Relaxed structures from a DFT study of O on Si's site at the extrinsic stacking fault on (111) in SiC (F-43m)

They can include metastable forms and reference structures, such as a clean host or a free molecule. Learned potentials proposed many of the starting structures, and made any amorphous part.

A guest at one site (C120OSi119), relaxed in r2SCAN:
240
Lattice="9.2414 -5.3355 0 0 10.671 0 0 0 25.1666" pbc="T T T"
Si 7.727 -2.683 0.005
Si 0.022 -0.009 0
Si 0.026 5.321 0.005
Si 3.1 5.322 0
Si 1.616 2.624 0.071
C 3.095 -0.248 1.786
C 4.842 2.78 1.786
C 7.715 -2.671 1.889
C 0.009 -0.004 1.888
C 6.177 -0.009 1.876
C 7.736 2.661 1.875
C 0.01 5.325 1.889
C 3.089 5.331 1.888
C 6.184 5.343 1.879
C 1.546 7.98 1.879
C 4.644 7.977 1.875
C 1.569 2.652 2.052
Si 6.175 -3.564 2.509
Si 9.224 -3.577 2.545
Si 4.644 -0.909 2.496
Si 7.71 -0.894 2.509
Si 6.189 1.769 2.496
Si 7.707 4.439 2.506
Si 1.549 4.472 2.545
Si 4.633 4.457 2.506
Si 0.013 7.106 2.509
Si 3.09 7.113 2.506
Si 1.538 9.766 2.506
O 2.755 1.967 2.783
C 2.94 1.86 4.318
C 9.194 -3.553 4.418
C 4.6 -0.875 4.376
C 7.685 -0.88 4.395
C 6.139 1.789 4.376
C 9.222 1.792 4.397
C 1.513 4.486 4.418
C 4.603 4.459 4.392
C 7.682 4.453 4.396
C 3.065 7.128 4.396
C 6.14 7.125 4.397
C 1.521 9.791 4.392
Si 4.565 0.922 4.93
Si 3.063 -1.764 5.015
Si 6.141 -1.763 5.017
Si 9.218 -1.765 5.03
Si 1.48 0.892 5.022
Si 7.678 0.9 5.017
Si 3.048 3.608 5.022
Si 6.14 3.565 5.015
Si 9.221 3.567 5.021
Si 4.602 6.238 5.021
Si 7.665 6.229 5.033
Si 1.519 6.254 5.033
C 3.062 -1.765 6.904
C 6.138 -1.764 6.903
C 9.22 -1.766 6.914
C 1.517 0.902 6.906
C 4.571 0.918 6.851
C 7.678 0.903 6.903
C 3.057 3.571 6.906
C 6.141 3.567 6.904
C 9.222 3.569 6.91
C 1.52 6.243 6.917
C 4.601 6.235 6.91
C 7.675 6.234 6.917
Si 4.601 -2.656 7.533
Si 7.678 -2.655 7.537
Si 3.057 0.014 7.522
Si 6.126 0.02 7.508
Si 9.219 0.014 7.537
Si 1.519 2.68 7.535
Si 4.597 2.681 7.522
Si 7.681 2.68 7.534
Si 6.139 5.344 7.539
Si 9.218 5.346 7.538
Si 3.06 5.351 7.538
Si 1.522 8.019 7.539
C 9.226 -5.326 9.424
C 4.605 -2.659 9.421
C 7.684 -2.658 9.422
C 3.066 0.011 9.413
C 6.137 0.014 9.404
C 9.224 0.011 9.422
C 1.525 2.677 9.421
C 4.604 2.675 9.413
C 7.686 2.677 9.421
C 3.065 5.344 9.424
C 6.144 5.342 9.424
C 1.526 8.015 9.424
Si 4.605 -0.879 10.049
Si 7.681 -0.877 10.047
Si 6.145 1.788 10.049
Si 9.226 -3.547 10.054
Si 1.528 -0.879 10.053
Si 3.067 1.787 10.051
Si 9.227 1.788 10.055
Si 1.524 4.455 10.054
Si 4.606 4.452 10.053
Si 7.687 4.454 10.055
Si 3.067 7.123 10.055
Si 6.145 7.122 10.055
C 6.152 -3.553 11.947
C 9.233 -3.551 11.947
C 1.533 -0.883 11.947
C 4.612 -0.884 11.943
C 7.69 -0.882 11.942
C 3.072 1.784 11.945
C 6.152 1.783 11.943
C 9.233 1.784 11.947
C 4.612 4.45 11.947
C 1.531 4.451 11.947
C 7.693 4.451 11.948
C 3.073 7.119 11.948
Si 9.234 -5.33 12.573
Si 4.614 -2.663 12.572
Si 7.693 -2.662 12.571
Si 3.074 0.005 12.572
Si 6.153 0.005 12.571
Si 9.233 0.005 12.571
Si 1.533 2.672 12.572
Si 4.613 2.671 12.572
Si 7.693 2.672 12.572
Si 3.073 5.339 12.573
Si 6.153 5.339 12.573
Si 1.533 8.008 12.573
C 9.24 -5.334 14.46
C 4.62 -2.666 14.459
C 7.7 -2.666 14.459
C 3.08 0.001 14.459
C 6.16 0.001 14.459
C 9.24 0.001 14.459
C 1.539 2.669 14.459
C 4.62 2.668 14.459
C 7.7 2.668 14.459
C 3.079 5.336 14.46
C 6.16 5.336 14.46
C 1.539 8.004 14.46
Si 7.701 -4.445 15.093
Si 3.081 -1.778 15.093
Si 6.161 -1.778 15.093
Si 1.541 0.89 15.093
Si 4.622 0.889 15.094
Si 7.701 0.889 15.093
Si 0 3.557 15.093
Si 3.081 3.557 15.093
Si 6.161 3.557 15.093
Si 1.54 6.225 15.093
Si 4.62 6.225 15.093
Si 0 8.893 15.093
C 7.707 -4.449 16.986
C 3.087 -1.782 16.986
C 6.168 -1.783 16.986
C 1.548 0.886 16.986
C 4.629 0.885 16.987
C 7.708 0.885 16.986
C 0.007 3.553 16.987
C 3.087 3.553 16.986
C 6.167 3.553 16.986
C 1.546 6.221 16.986
C 4.626 6.221 16.986
C 0.007 8.89 16.986
Si 4.628 -2.672 17.612
Si 7.709 -2.672 17.615
Si 0.008 -0.003 17.612
Si 3.089 -0.004 17.613
Si 6.171 -0.005 17.615
Si 1.548 2.664 17.614
Si 4.629 2.663 17.613
Si 7.709 2.664 17.612
Si 0.008 5.331 17.615
Si 3.087 5.33 17.612
Si 6.168 5.331 17.612
Si 1.547 8 17.612
C 7.716 -2.676 19.504
C 0.015 -0.005 19.499
C 3.095 -0.007 19.5
C 6.179 -0.01 19.503
C 1.554 2.66 19.502
C 4.635 2.659 19.5
C 7.716 2.661 19.499
C 0.015 5.328 19.504
C 3.092 5.325 19.499
C 6.173 5.328 19.5
C 1.554 7.997 19.5
C 4.634 7.994 19.499
Si 6.175 -3.566 20.13
Si 1.555 -0.895 20.129
Si 4.637 -0.899 20.127
Si 7.721 -0.9 20.138
Si 0.016 1.772 20.133
Si 3.095 1.77 20.13
Si 6.178 1.769 20.127
Si 1.554 4.436 20.133
Si 4.633 4.436 20.129
Si 7.718 4.44 20.125
Si 0.015 7.107 20.13
Si 3.094 7.103 20.125
C 1.562 -0.897 22.017
C 4.643 -0.903 22.012
C 7.731 -0.906 22.034
C 0.022 1.768 22.025
C 3.1 1.767 22.018
C 6.184 1.766 22.012
C 1.561 4.433 22.025
C 4.638 4.432 22.017
C 7.725 4.439 22.009
C 0.02 7.105 22.018
C 3.099 7.097 22.009
C 6.179 7.102 22.018
Si 7.722 -4.457 22.646
Si 6.183 -1.792 22.648
Si 4.644 0.876 22.638
Si 7.724 0.877 22.648
Si 6.188 3.548 22.632
Si 1.56 6.213 22.646
Si 4.639 6.21 22.643
Si 0.022 8.885 22.643
Si 3.102 8.874 22.632
Si 1.563 0.881 22.653
Si 0.035 3.537 22.673
Si 3.099 3.542 22.653
C 7.725 -4.456 24.534
C 6.187 -1.793 24.535
C 1.569 0.875 24.547
C 4.646 0.875 24.521
C 7.727 0.874 24.535
C 3.107 3.539 24.547
C 6.2 3.551 24.508
C 1.561 6.209 24.534
C 4.641 6.206 24.531
C 0.026 8.885 24.531
C 3.106 8.862 24.508
C 0.053 3.527 24.588
Si 3.109 -0.024 25.135
Si 4.656 2.655 25.135
Si 6.182 -0.012 25.157
Si 7.728 2.658 25.155
Si 6.184 5.323 25.157
Si 1.563 7.99 25.157
Si 4.643 7.985 25.155

A guest at one site (C120OSi119), relaxed in r2SCAN:
240
Lattice="9.2414 -5.3355 0 0 10.671 0 0 0 25.1666" pbc="T T T"
Si 3.098 -0.02 0.03
Si 1.532 2.694 0.03
O 0.326 0.188 0.268
C 0.14 0.081 1.803
C 4.64 -2.661 1.881
C 7.719 -2.655 1.877
C 3.128 0.004 1.903
C 6.182 0.011 1.882
C 1.567 2.707 1.903
C 4.637 2.677 1.88
C 7.722 2.682 1.861
C 0.016 5.349 1.881
C 3.101 5.349 1.882
C 6.183 5.346 1.861
C 1.56 8.013 1.877
Si 7.757 4.479 2.414
Si 6.182 -3.549 2.5
Si 1.601 -0.886 2.506
Si 4.657 -0.885 2.518
Si 7.72 -0.876 2.506
Si 0.033 1.83 2.506
Si 3.104 1.792 2.515
Si 6.182 1.794 2.502
Si 1.562 4.476 2.518
Si 4.644 4.457 2.502
Si 0.017 7.129 2.5
Si 3.101 7.124 2.506
C 7.751 4.475 4.336
C 6.181 -3.547 4.389
C 1.564 -0.876 4.391
C 4.647 -0.88 4.401
C 7.721 -0.879 4.394
C 0.023 1.793 4.391
C 3.102 1.791 4.398
C 6.184 1.793 4.388
C 1.561 4.464 4.401
C 4.644 4.46 4.388
C 0.018 7.127 4.389
C 3.1 7.126 4.394
Si 7.725 -4.433 5.007
Si 3.104 -1.768 5.023
Si 6.183 -1.771 5.024
Si 1.562 0.902 5.02
Si 4.644 0.902 5.022
Si 7.721 0.901 5.019
Si 0.021 3.572 5.023
Si 3.103 3.571 5.022
Si 6.196 3.577 4.993
Si 1.558 6.241 5.024
Si 4.641 6.237 5.019
Si 0.024 8.907 5.007
C 7.718 -4.439 6.899
C 3.096 -1.769 6.909
C 6.178 -1.772 6.91
C 1.556 0.899 6.907
C 4.639 0.899 6.908
C 7.717 0.898 6.906
C 0.016 3.566 6.909
C 3.098 3.568 6.908
C 6.186 3.571 6.889
C 1.554 6.236 6.91
C 4.636 6.234 6.906
C 0.015 8.904 6.899
Si 4.635 -2.66 7.536
Si 7.717 -2.662 7.534
Si 0.014 0.008 7.531
Si 3.096 0.01 7.535
Si 6.177 0.008 7.535
Si 1.556 2.677 7.535
Si 4.641 2.68 7.527
Si 7.718 2.678 7.529
Si 0.014 5.344 7.536
Si 3.095 5.346 7.535
Si 6.178 5.345 7.529
Si 1.553 8.014 7.534
C 4.629 -2.663 9.423
C 7.711 -2.664 9.421
C 0.009 0.005 9.419
C 3.09 0.006 9.422
C 6.17 0.005 9.422
C 1.55 2.673 9.422
C 4.633 2.675 9.417
C 7.71 2.674 9.418
C 0.009 5.341 9.423
C 3.089 5.341 9.422
C 6.171 5.341 9.418
C 1.548 8.01 9.421
Si 6.169 -3.553 10.054
Si 1.548 -0.884 10.054
Si 4.629 -0.885 10.055
Si 7.709 -0.886 10.055
Si 0.009 1.783 10.054
Si 3.09 1.784 10.052
Si 6.17 1.784 10.053
Si 1.548 4.451 10.055
Si 4.629 4.452 10.053
Si 7.709 4.451 10.053
Si 0.007 7.119 10.054
Si 3.087 7.119 10.055
C 6.162 -3.557 11.947
C 1.542 -0.888 11.947
C 4.622 -0.888 11.948
C 7.702 -0.889 11.948
C 0.002 1.779 11.947
C 3.083 1.78 11.946
C 6.162 1.78 11.947
C 1.542 4.447 11.948
C 4.622 4.447 11.947
C 7.703 4.447 11.947
C 0.001 7.115 11.947
C 3.081 7.115 11.948
Si 4.621 -2.667 12.574
Si 7.702 -2.668 12.574
Si 0 0 12.574
Si 3.081 0.001 12.573
Si 6.161 0.001 12.574
Si 1.541 2.668 12.573
Si 4.621 2.668 12.574
Si 7.701 2.668 12.574
Si 0 5.336 12.574
Si 3.081 5.336 12.574
Si 6.161 5.335 12.574
Si 1.54 8.004 12.574
C 7.695 -2.672 14.46
C 3.075 -0.002 14.46
C 6.154 -0.003 14.461
C 9.236 -0.004 14.461
C 1.535 2.664 14.46
C 4.614 2.664 14.461
C 7.694 2.665 14.461
C 3.074 5.332 14.461
C 6.155 5.331 14.461
C 9.236 5.332 14.461
C 1.534 8.001 14.46
C 4.615 8 14.461
Si 6.154 -1.782 15.094
Si 9.235 -1.784 15.093
Si 1.533 0.885 15.095
Si 4.613 0.886 15.096
Si 7.694 0.885 15.093
Si 3.073 3.553 15.096
Si 6.152 3.552 15.096
Si 9.234 3.553 15.094
Si 1.533 6.221 15.094
Si 4.613 6.221 15.093
Si 7.694 6.22 15.094
Si 3.073 8.89 15.093
C 6.149 -1.786 16.987
C 9.23 -1.789 16.986
C 1.527 0.882 16.989
C 4.607 0.881 16.991
C 7.688 0.881 16.986
C 3.066 3.549 16.991
C 6.143 3.547 16.99
C 9.227 3.55 16.987
C 1.527 6.219 16.987
C 4.606 6.218 16.986
C 7.687 6.216 16.987
C 3.066 8.888 16.986
Si 7.689 -2.677 17.614
Si 3.065 -0.007 17.618
Si 6.148 -0.009 17.614
Si 9.228 -0.011 17.61
Si 1.526 2.658 17.618
Si 4.601 2.657 17.623
Si 7.685 2.658 17.612
Si 3.066 5.329 17.614
Si 6.145 5.326 17.612
Si 9.227 5.328 17.614
Si 1.526 7.998 17.614
Si 4.605 7.997 17.61
C 7.684 -2.682 19.501
C 3.058 -0.011 19.509
C 6.143 -0.012 19.502
C 9.223 -0.017 19.493
C 1.52 2.654 19.509
C 4.591 2.651 19.518
C 7.679 2.654 19.497
C 3.06 5.326 19.502
C 6.138 5.323 19.497
C 9.222 5.324 19.503
C 1.519 7.996 19.501
C 4.597 7.996 19.493
Si 9.223 -3.572 20.137
Si 4.6 -0.9 20.131
Si 7.683 -0.904 20.128
Si 6.139 1.765 20.132
Si 9.22 1.76 20.116
Si 1.521 4.434 20.131
Si 4.598 4.434 20.132
Si 7.678 4.433 20.123
Si 3.059 7.106 20.128
Si 6.134 7.105 20.116
Si 1.518 9.774 20.137
Si 3.046 1.759 20.158
C 9.215 -3.574 22.032
C 4.597 -0.899 22.018
C 7.681 -0.908 22.015
C 9.216 1.749 21.993
C 6.135 1.764 22.019
C 1.52 4.431 22.018
C 4.595 4.431 22.019
C 7.676 4.432 22.006
C 3.054 7.106 22.015
C 6.122 7.108 21.993
C 1.512 9.768 22.032
C 3.028 1.748 22.073
Si 6.138 -1.791 22.642
Si 7.679 0.871 22.64
Si 6.14 3.545 22.641
Si 9.213 3.533 22.62
Si 1.518 6.212 22.642
Si 4.594 6.215 22.64
Si 7.666 6.212 22.62
Si 9.222 -1.792 22.651
Si 1.465 0.846 22.723
Si 4.595 0.874 22.656
Si 3.054 3.542 22.656
Si 3.059 8.883 22.651
C 9.228 3.309 24.437
C 7.48 6.337 24.437
C 6.138 -1.771 24.53
C 9.233 -1.783 24.539
C 4.607 0.886 24.54
C 7.678 0.863 24.527
C 3.071 3.547 24.54
C 6.145 3.548 24.528
C 1.535 6.202 24.53
C 4.586 6.218 24.527
C 3.072 8.888 24.539
C 1.512 0.873 24.703
Si 7.678 2.649 25.147
Si 6.133 5.326 25.147
Si 7.689 -2.657 25.157
Si 6.147 -0.007 25.16
Si 9.232 -0.001 25.158
Si 4.612 2.663 25.161
Si 3.068 5.327 25.16
Si 1.543 7.988 25.157
Si 4.615 7.996 25.158

A guest at one site (C120OSi119), relaxed in r2SCAN:
240
Lattice="9.2414 -5.3355 0 0 10.671 0 0 0 25.1666" pbc="T T T"
C 7.715 -2.676 1.884
C 0.015 -0.005 1.879
C 3.095 -0.008 1.881
C 6.179 -0.011 1.884
C 1.554 2.66 1.882
C 4.634 2.658 1.881
C 7.715 2.661 1.879
C 0.014 5.327 1.884
C 3.092 5.325 1.879
C 6.173 5.327 1.88
C 1.553 7.997 1.88
C 4.634 7.994 1.879
Si 1.555 -0.895 2.509
Si 4.637 -0.899 2.507
Si 7.721 -0.901 2.518
Si 0.016 1.771 2.513
Si 3.095 1.77 2.51
Si 6.177 1.769 2.507
Si 1.554 4.436 2.513
Si 4.633 4.436 2.509
Si 7.717 4.44 2.505
Si 0.014 7.107 2.51
Si 3.094 7.103 2.505
Si 6.174 7.105 2.51
C 1.561 -0.897 4.398
C 4.643 -0.903 4.393
C 7.731 -0.907 4.414
C 0.022 1.767 4.404
C 3.1 1.767 4.399
C 6.184 1.765 4.393
C 1.561 4.432 4.404
C 4.638 4.432 4.398
C 7.725 4.439 4.389
C 0.02 7.104 4.398
C 3.098 7.097 4.389
C 6.179 7.101 4.398
Si 7.721 -4.457 5.025
Si 6.183 -1.792 5.028
Si 1.563 0.881 5.033
Si 4.643 0.876 5.02
Si 7.724 0.877 5.028
Si 3.099 3.541 5.033
Si 6.188 3.548 5.012
Si 1.559 6.212 5.025
Si 4.638 6.21 5.023
Si 0.021 8.884 5.023
Si 3.102 8.874 5.012
Si 0.035 3.537 5.053
C 7.725 -4.455 6.912
C 6.188 -1.794 6.916
C 1.569 0.874 6.928
C 4.646 0.875 6.905
C 7.728 0.873 6.916
C 3.108 3.539 6.928
C 6.199 3.55 6.889
C 1.56 6.208 6.912
C 4.64 6.207 6.911
C 0.025 8.884 6.911
C 3.105 8.862 6.889
C 0.053 3.526 6.967
Si 0.02 -0.009 7.545
Si 3.109 -0.025 7.518
Si 6.183 -0.013 7.538
Si 4.657 2.655 7.518
Si 7.727 2.657 7.536
Si 3.098 5.322 7.545
Si 6.185 5.324 7.535
Si 1.562 7.988 7.535
Si 4.643 7.986 7.536
Si 7.728 -2.683 7.552
Si 1.615 2.624 7.617
Si 0.026 5.319 7.552
C 3.093 -0.253 9.337
C 4.846 2.783 9.337
C 7.719 -2.671 9.436
C 0.007 -0.004 9.432
C 6.179 -0.011 9.423
C 7.734 2.659 9.423
C 0.012 5.322 9.436
C 3.087 5.332 9.432
C 6.187 5.346 9.422
C 1.543 7.975 9.422
C 4.645 7.979 9.423
C 1.573 2.649 9.594
Si 4.635 4.465 10.049
Si 1.531 9.76 10.049
Si 6.177 -3.561 10.059
Si 9.228 -3.578 10.099
Si 4.646 -0.904 10.052
Si 7.711 -0.895 10.064
Si 6.186 1.763 10.052
Si 7.707 4.438 10.055
Si 1.551 4.467 10.099
Si 0.011 7.101 10.059
Si 3.091 7.113 10.055
O 2.758 1.965 10.32
C 4.602 -0.87 11.939
C 6.135 1.785 11.939
C 2.951 1.853 11.861
C 4.604 4.473 11.936
C 7.681 4.453 11.949
C 3.064 7.128 11.949
C 1.509 9.782 11.936
C 9.199 -3.554 11.979
C 6.14 -3.544 11.952
C 7.685 -0.88 11.957
C 9.22 1.789 11.952
C 1.516 4.481 11.979
Si 3.038 0.023 12.505
Si 4.579 2.693 12.505
Si 4.6 -2.651 12.571
Si 7.669 -2.657 12.587
Si 6.14 0.012 12.572
Si 9.215 0.022 12.587
Si 1.465 2.711 12.604
Si 7.676 2.677 12.571
Si 6.144 5.348 12.571
Si 9.218 5.338 12.582
Si 3.067 5.355 12.582
Si 1.52 8.011 12.571
C 3.055 0.031 14.417
C 4.581 2.673 14.417
C 4.601 -2.652 14.457
C 7.677 -2.656 14.47
C 6.14 0.012 14.458
C 9.219 0.014 14.47
C 1.511 2.684 14.474
C 7.677 2.677 14.457
C 6.14 5.347 14.457
C 9.22 5.342 14.464
C 3.064 5.35 14.464
C 1.52 8.015 14.457
Si 3.06 -1.757 15.074
Si 6.139 -1.765 15.095
Si 9.214 -1.763 15.105
Si 1.519 0.901 15.087
Si 4.596 0.903 15.071
Si 7.678 0.901 15.095
Si 3.06 3.569 15.087
Si 6.132 3.564 15.074
Si 9.219 3.565 15.093
Si 1.522 6.238 15.095
Si 4.603 6.239 15.093
Si 7.681 6.233 15.095
C 3.065 -1.764 16.973
C 6.145 -1.769 16.987
C 9.225 -1.769 16.992
C 1.526 0.897 16.981
C 4.603 0.899 16.971
C 7.685 0.897 16.987
C 3.067 3.565 16.981
C 6.14 3.562 16.973
C 9.225 3.563 16.985
C 1.527 6.234 16.987
C 4.607 6.235 16.985
C 7.686 6.232 16.987
Si 4.605 -2.657 17.608
Si 7.686 -2.661 17.614
Si 3.067 0.01 17.606
Si 6.144 0.009 17.608
Si 9.227 0.009 17.614
Si 1.527 2.675 17.61
Si 4.605 2.674 17.606
Si 7.684 2.675 17.608
Si 3.068 5.343 17.61
Si 6.145 5.341 17.608
Si 9.228 5.342 17.61
Si 1.527 8.013 17.608
C 9.234 -5.331 19.498
C 4.611 -2.663 19.496
C 7.692 -2.664 19.5
C 3.073 0.005 19.495
C 6.151 0.005 19.497
C 9.233 0.005 19.5
C 1.533 2.672 19.498
C 4.613 2.671 19.495
C 7.692 2.673 19.496
C 3.073 5.339 19.498
C 6.152 5.338 19.496
C 1.533 8.009 19.496
Si 9.235 -3.553 20.127
Si 1.534 -0.885 20.125
Si 4.613 -0.885 20.126
Si 7.693 -0.885 20.127
Si 3.074 1.782 20.126
Si 6.154 1.782 20.126
Si 9.234 1.784 20.125
Si 1.533 4.45 20.127
Si 4.614 4.449 20.125
Si 7.694 4.45 20.126
Si 3.073 7.118 20.126
Si 6.153 7.117 20.125
C 1.54 -0.889 22.014
C 4.62 -0.889 22.014
C 7.7 -0.889 22.015
C -0.001 1.779 22.015
C 3.08 1.778 22.014
C 6.16 1.779 22.014
C 1.539 4.446 22.015
C 4.62 4.446 22.014
C 7.7 4.447 22.014
C -0.001 7.115 22.014
C 3.079 7.114 22.014
C 6.159 7.114 22.014
Si 7.701 -4.446 22.643
Si 3.081 -1.779 22.642
Si 6.161 -1.779 22.643
Si 1.541 0.889 22.643
Si 4.622 0.888 22.643
Si 7.702 0.889 22.643
Si 0 3.557 22.644
Si 3.081 3.556 22.643
Si 6.161 3.556 22.642
Si 1.54 6.224 22.643
Si 4.62 6.224 22.642
Si 0.001 8.893 22.642
C 7.707 -4.45 24.531
C 3.087 -1.782 24.53
C 6.168 -1.783 24.531
C 1.547 0.886 24.53
C 4.629 0.884 24.532
C 7.708 0.885 24.531
C 0.006 3.553 24.532
C 3.087 3.552 24.53
C 6.167 3.553 24.53
C 1.546 6.221 24.531
C 4.626 6.22 24.53
C 0.006 8.89 24.53
Si 4.628 -2.673 25.158
Si 7.709 -2.672 25.161
Si 0.008 -0.003 25.159
Si 3.089 -0.005 25.159
Si 6.171 -0.006 25.161
Si 1.548 2.663 25.16
Si 4.628 2.662 25.159
Si 7.709 2.664 25.158
Si 0.008 5.331 25.161
Si 3.087 5.33 25.159
Si 6.168 5.331 25.159
Si 1.547 7.999 25.159

A guest at one site (C120OSi119), relaxed in r2SCAN:
240
Lattice="9.2414 -5.3355 0 0 10.671 0 0 0 25.1666" pbc="T T T"
C 3.211 0.097 1.831
C 4.602 2.506 1.832
C 1.325 2.792 1.801
C 7.672 -2.684 1.88
C 0.005 0.01 1.881
C 6.195 -0.019 1.87
C 7.701 2.673 1.875
C 3.075 5.326 1.881
C 6.13 5.281 1.879
C 0 5.369 1.88
C 4.616 8.001 1.875
C 1.572 8.058 1.879
O 3.412 1.587 2.241
Si 9.219 -3.559 2.518
Si 4.668 -0.893 2.509
Si 7.718 -0.899 2.506
Si 1.583 -0.8 2.514
Si 6.188 1.739 2.509
Si 4.565 4.365 2.514
Si 7.7 4.441 2.509
Si 1.531 4.466 2.518
Si 0.012 7.147 2.508
Si 3.085 7.118 2.509
Si 6.139 7.087 2.508
C 9.234 -3.559 4.403
C 1.55 -0.872 4.395
C 4.63 -0.888 4.392
C 7.708 -0.893 4.395
C 6.165 1.77 4.392
C 4.611 4.43 4.395
C 7.699 4.445 4.395
C 1.538 4.454 4.403
C 0.005 7.123 4.395
C 3.081 7.117 4.395
C 6.155 7.106 4.395
C 3.075 1.782 4.659
Si 3.087 -1.772 5.021
Si 6.167 -1.783 5.023
Si 1.523 0.891 5.046
Si 4.632 0.883 5.037
Si 7.708 0.887 5.023
Si 6.159 3.549 5.021
Si 0.003 3.555 5.028
Si 3.071 3.571 5.046
Si 1.541 6.231 5.027
Si 4.616 6.218 5.02
Si 7.697 6.221 5.027
Si 0.004 8.9 5.02
C 3.083 -1.776 6.909
C 6.165 -1.781 6.911
C 1.528 0.885 6.939
C 4.634 0.882 6.932
C 7.705 0.888 6.911
C 0.001 3.556 6.916
C 3.078 3.57 6.939
C 6.16 3.554 6.909
C 1.541 6.229 6.915
C 4.619 6.223 6.91
C 7.698 6.222 6.915
C 0.001 8.895 6.91
Si 4.622 -2.668 7.536
Si 7.703 -2.67 7.54
Si 3.081 0.002 7.544
Si 6.169 -0.004 7.547
Si 1.54 2.668 7.55
Si 4.62 2.666 7.544
Si 7.702 2.667 7.536
Si 0.003 5.336 7.54
Si 6.158 5.333 7.538
Si 1.541 8.007 7.538
Si 3.079 5.343 7.551
Si 9.234 5.333 7.551
C 4.621 -2.667 9.424
C 7.702 -2.669 9.428
C 3.081 -0.001 9.431
C 6.166 -0.003 9.432
C 1.539 2.669 9.435
C 4.622 2.668 9.431
C 7.701 2.667 9.424
C 0.001 5.336 9.428
C 3.08 5.341 9.435
C 6.159 5.334 9.426
C 9.237 5.333 9.435
C 1.541 8.006 9.426
Si 6.161 -3.558 10.058
Si 1.539 -0.889 10.061
Si 4.622 -0.89 10.059
Si 7.704 -0.891 10.061
Si -0.001 1.778 10.062
Si 3.081 1.779 10.061
Si 6.162 1.778 10.059
Si 1.541 4.448 10.062
Si 4.62 4.447 10.061
Si 7.698 4.445 10.061
Si 0.001 7.115 10.058
Si 3.081 7.118 10.061
C 6.161 -3.557 11.951
C 1.54 -0.889 11.953
C 4.622 -0.889 11.952
C 7.703 -0.89 11.953
C 0 1.778 11.954
C 3.081 1.779 11.953
C 6.162 1.778 11.952
C 1.54 4.447 11.954
C 4.62 4.447 11.953
C 7.7 4.445 11.953
C 0 7.115 11.951
C 3.081 7.116 11.953
Si 4.621 -2.667 12.576
Si 7.701 -2.668 12.577
Si -0.001 0 12.576
Si 3.081 0 12.576
Si 6.162 0 12.576
Si 1.54 2.668 12.577
Si 4.621 2.668 12.576
Si 7.701 2.667 12.576
Si 0.001 5.336 12.577
Si 3.081 5.337 12.576
Si 6.16 5.336 12.576
Si 1.54 8.004 12.576
C 4.621 -2.668 14.462
C 7.701 -2.668 14.462
C 0 0 14.462
C 3.08 0 14.462
C 6.161 0 14.462
C 1.54 2.668 14.462
C 4.621 2.668 14.462
C 7.702 2.668 14.462
C 0 5.336 14.462
C 3.081 5.336 14.462
C 6.161 5.336 14.462
C 1.54 8.003 14.462
Si 7.701 -4.446 15.094
Si 3.081 -1.779 15.093
Si 6.161 -1.779 15.093
Si 1.54 0.889 15.093
Si 4.621 0.89 15.093
Si 7.701 0.89 15.093
Si 0 3.557 15.094
Si 3.08 3.557 15.093
Si 6.161 3.557 15.093
Si 1.54 6.225 15.094
Si 4.621 6.225 15.094
Si 0 8.893 15.094
C 7.701 -4.446 16.986
C 3.081 -1.779 16.985
C 6.161 -1.779 16.985
C 1.54 0.89 16.985
C 4.62 0.89 16.984
C 7.701 0.89 16.985
C -0.001 3.558 16.986
C 3.08 3.557 16.985
C 6.161 3.557 16.985
C 1.54 6.225 16.986
C 4.621 6.224 16.985
C 0.001 8.893 16.985
Si 4.621 -2.669 17.609
Si 7.701 -2.668 17.61
Si 0 0 17.611
Si 3.08 0 17.609
Si 6.161 0 17.607
Si 1.54 2.668 17.61
Si 4.621 2.668 17.609
Si 7.702 2.668 17.609
Si 0 5.336 17.61
Si 3.08 5.336 17.611
Si 6.161 5.335 17.611
Si 1.541 8.004 17.611
C 7.7 -2.668 19.497
C 0 0 19.497
C 3.08 0 19.495
C 6.16 0.001 19.492
C 1.539 2.669 19.497
C 4.621 2.668 19.495
C 7.703 2.669 19.495
C 0 5.337 19.497
C 3.08 5.336 19.497
C 6.161 5.335 19.498
C 1.541 8.004 19.498
C 4.621 8.001 19.495
Si 6.161 -3.558 20.125
Si 9.24 -3.557 20.124
Si 1.54 -0.889 20.124
Si 4.621 -0.891 20.117
Si 7.699 -0.888 20.12
Si 3.08 1.779 20.12
Si 6.163 1.78 20.117
Si 1.54 4.448 20.124
Si 4.62 4.446 20.124
Si 7.702 4.446 20.125
Si 0.001 7.115 20.125
Si 3.081 7.114 20.125
C 9.239 -3.556 22.012
C 1.541 -0.888 22.012
C 4.622 -0.893 22.001
C 7.697 -0.886 22.005
C 3.081 1.778 22.005
C 6.165 1.78 22.001
C 1.539 4.448 22.012
C 4.62 4.446 22.012
C 7.702 4.446 22.013
C 0.002 7.116 22.013
C 3.081 7.114 22.013
C 6.161 7.112 22.013
Si 3.082 -1.777 22.634
Si 6.16 -1.78 22.635
Si 9.234 -1.774 22.633
Si 1.54 0.892 22.636
Si 4.627 0.886 22.614
Si 7.702 0.891 22.635
Si 3.078 3.556 22.636
Si 6.161 3.555 22.634
Si 1.541 6.227 22.643
Si 4.62 6.224 22.641
Si 7.7 6.223 22.643
Si 0.001 8.894 22.641
C 3.085 -1.774 24.525
C 6.16 -1.782 24.523
C 9.227 -1.77 24.512
C 1.544 0.894 24.524
C 4.637 0.88 24.487
C 7.704 0.892 24.523
C 3.079 3.552 24.524
C 6.159 3.551 24.525
C 1.544 6.23 24.534
C 4.619 6.222 24.53
C 7.699 6.22 24.534
C 0.002 8.896 24.53
Si 3.101 0.016 25.115
Si 6.171 -0.005 25.146
Si 4.617 2.642 25.115
Si 1.531 2.673 25.143
Si 4.622 -2.669 25.154
Si 7.698 -2.671 25.157
Si 0.005 0.004 25.158
Si 7.703 2.668 25.154
Si 0.001 5.34 25.157
Si 3.079 5.33 25.158
Si 6.154 5.324 25.158
Si 1.547 8.015 25.157
